Relaxed structures: La2SbO2

In La2SbO2, every La atom was replaced by Sc, Y or Lu. Each began in the structure of La2SbO2, and the atoms and the lattice relaxed within its symmetry.

La2SbO2 (I4/mmm), relaxed in LDA (Quantum ESPRESSO):
{"group": "I4/mmm", "cell": {"a": 3.976, "c": 13.737}, "sites": [["La", "4e", 0, 0, 0.3389], ["O", "4d", 0, 0.5, 0.25], ["Sb", "2a", 0, 0, 0]]}

La2SbO2 (I4/mmm), relaxed in OFR2 (VASP):
{"group": "I4/mmm", "cell": {"a": 4.012, "c": 13.86}, "sites": [["La", "4e", 0, 0, 0.3381], ["O", "4d", 0, 0.5, 0.25], ["Sb", "2a", 0, 0, 0]]}

La2SbO2 (I4/mmm), relaxed in HSE06 (our DFT code):
{"group": "I4/mmm", "cell": {"a": 4.04, "c": 14.082}, "sites": [["La", "4e", 0, 0, 0.3366], ["O", "4d", 0, 0.5, 0.25], ["Sb", "2a", 0, 0, 0]]}

Sc2SbO2 (I4/mmm), relaxed in OFR2 (VASP):
{"group": "I4/mmm", "cell": {"a": 3.608, "c": 12.469}, "sites": [["O", "4d", 0, 0.5, 0.25], ["Sb", "2a", 0, 0, 0], ["Sc", "4e", 0, 0, 0.3308]]}

Y2SbO2 (I4/mmm), relaxed in LDA (Quantum ESPRESSO):
{"group": "I4/mmm", "cell": {"a": 3.774, "c": 12.995}, "sites": [["O", "4d", 0, 0.5, 0.25], ["Sb", "2a", 0, 0, 0], ["Y", "4e", 0, 0, 0.3351]]}

Y2SbO2 (I4/mmm), relaxed in OFR2 (VASP):
{"group": "I4/mmm", "cell": {"a": 3.813, "c": 13.145}, "sites": [["O", "4d", 0, 0.5, 0.25], ["Sb", "2a", 0, 0, 0], ["Y", "4e", 0, 0, 0.3345]]}

Y2SbO2 (I4/mmm), relaxed in HSE06 (our DFT code):
{"group": "I4/mmm", "cell": {"a": 3.833, "c": 13.307}, "sites": [["O", "4d", 0, 0.5, 0.25], ["Sb", "2a", 0, 0, 0], ["Y", "4e", 0, 0, 0.333]]}

Lu2SbO2 (I4/mmm), relaxed in OFR2 (VASP):
{"group": "I4/mmm", "cell": {"a": 3.738, "c": 12.88}, "sites": [["Lu", "4e", 0, 0, 0.335], ["O", "4d", 0, 0.5, 0.25], ["Sb", "2a", 0, 0, 0]]}

Lu2SbO2 (I4/mmm), held on the lattice of La2SbO2, relaxed in r2SCAN (our DFT code):
{"group": "I4/mmm", "cell": {"a": 4.053, "c": 14.057}, "sites": [["Lu", "4e", 0, 0, 0.3216], ["O", "4d", 0, 0.5, 0.25], ["Sb", "2a", 0, 0, 0]]}

Lu2SbO2 (I4/mmm), held on the lattice of La2SbO2, relaxed in PBEsol (our DFT code):
{"group": "I4/mmm", "cell": {"a": 4.006, "c": 13.87}, "sites": [["Lu", "4e", 0, 0, 0.323], ["O", "4d", 0, 0.5, 0.25], ["Sb", "2a", 0, 0, 0]]}

Lu2SbO2 (I4/mmm), held on the lattice of La2SbO2, relaxed in OFR2 (VASP):
{"group": "I4/mmm", "cell": {"a": 4.012, "c": 13.865}, "sites": [["Lu", "4e", 0, 0, 0.3235], ["O", "4d", 0, 0.5, 0.25], ["Sb", "2a", 0, 0, 0]]}

Lu2SbO2 (I4/mmm), held on the lattice of La2SbO2, relaxed in HSE06 (our DFT code):
{"group": "I4/mmm", "cell": {"a": 4.04, "c": 14.082}, "sites": [["Lu", "4e", 0, 0, 0.3222], ["O", "4d", 0, 0.5, 0.25], ["Sb", "2a", 0, 0, 0]]}
